Relaxed crystal structures

SiAsH (Pna21), relaxed in r2SCAN:
{"group": "Pna2_1", "cell": {"a": 5.952, "b": 5.756, "c": 5.716}, "sites": [["Si", "4a", 0.8325, 0.0846, 0], ["As", "4a", 0.2159, 0.0144, 0.9168], ["H", "4a", 0.6835, 0.9283, 0.8667]]}
